Relaxed crystal structures

La2PdSb2 (P63mc), relaxed in r2SCAN+rVV10:
{"group": "P6_3mc", "cell": {"a": 4.619, "c": 15.716}, "sites": [["La", "2b", "1/3", "2/3", 0], ["La", "2b", "1/3", "2/3", 0.26], ["Pd", "2a", 0, 0, 0.1233], ["Sb", "2a", 0, 0, 0.3808], ["Sb", "2b", "1/3", "2/3", 0.6329]]}

PdSb2 (Pa-3), relaxed in r2SCAN+rVV10:
{"group": "Pa-3", "cell": {"a": 6.496}, "sites": [["Pd", "4a", 0, 0, 0], ["Sb", "8c", 0.3739, 0.3739, 0.3739]]}

LaSb2 (Cmce), relaxed in r2SCAN+rVV10:
{"group": "Cmce", "cell": {"a": 6.329, "b": 6.208, "c": 18.738}, "sites": [["La", "8f", 0, 0.1348, 0.1099], ["Sb", "8e", 0.25, 0.3699, 0.25], ["Sb", "8f", 0, 0.1297, 0.4383]]}

LaPd2Sb2 (P4/nmm), relaxed in r2SCAN+rVV10:
{"group": "P4/nmm", "origin": 2, "cell": {"a": 4.661, "c": 10.434}, "sites": [["La", "2c", 0.25, 0.25, 0.242], ["Pd", "2a", 0.75, 0.25, 0], ["Pd", "2c", 0.25, 0.25, 0.6243], ["Sb", "2b", 0.75, 0.25, 0.5], ["Sb", "2c", 0.25, 0.25, 0.8728]]}

LaPdSb (P63/mmc), relaxed in r2SCAN+rVV10:
{"group": "P6_3/mmc", "cell": {"a": 4.612, "c": 8.206}, "sites": [["La", "2a", 0, 0, 0], ["Pd", "2c", "1/3", "2/3", 0.25], ["Sb", "2d", "1/3", "2/3", 0.75]]}

Pd2Sb (Cmc21), relaxed in r2SCAN+rVV10:
{"group": "Cmc2_1", "cell": {"a": 3.42, "b": 17.509, "c": 6.946}, "sites": [["Pd", "4a", 0, 0.0385, 0], ["Pd", "4a", 0, 0.1754, 0.3981], ["Pd", "4a", 0, 0.33, 0.5519], ["Pd", "4a", 0, 0.4135, 0.1776], ["Sb", "4a", 0, 0.2051, 0.7771], ["Sb", "4a", 0, 0.4427, 0.8067]]}
